Relaxed structures: Ag2SiTe3

In Ag2SiTe3, every Si atom was replaced by Ge or Sn. Each began in the structure of Ag2SiTe3, and the atoms and the lattice relaxed within its symmetry.

Ag2GeTe3 (Imm2), relaxed in PBEsol:
{"group": "Imm2", "cell": {"a": 4.462, "b": 13.103, "c": 6.224}, "sites": [["Ag", "4d", 0, 0.3362, 0.9987], ["Ge", "2a", 0, 0, 0.0238], ["Te", "2b", 0, 0.5, 0.2722], ["Te", "4d", 0, 0.1657, 0.2519]]}

Ag2SnTe3 (Imm2), relaxed in r2SCAN:
{"group": "Imm2", "cell": {"a": 4.588, "b": 13.6, "c": 6.462}, "sites": [["Ag", "4d", 0, 0.3333, 0.9971], ["Sn", "2a", 0, 0, 0.0285], ["Te", "2b", 0, 0.5, 0.2566], ["Te", "4d", 0, 0.1702, 0.2589]]}

Ag2GeTe3 (Imm2), held on the lattice of Ag2SiTe3, relaxed in r2SCAN:
{"group": "Imm2", "cell": {"a": 4.361, "b": 13.084, "c": 6.416}, "sites": [["Ag", "4d", 0, 0.3374, 0.0016], ["Ge", "2a", 0, 0, 0.0269], ["Te", "2b", 0, 0.5, 0.2766], ["Te", "4d", 0, 0.1644, 0.2453]]}

Ag2GeTe3 (Imm2), held on the lattice of Ag2SiTe3, relaxed in PBEsol:
{"group": "Imm2", "cell": {"a": 4.358, "b": 12.943, "c": 6.265}, "sites": [["Ag", "4d", 0, 0.3373, 0.0001], ["Ge", "2a", 0, 0, 0.0253], ["Te", "2b", 0, 0.5, 0.2723], ["Te", "4d", 0, 0.1666, 0.2497]]}
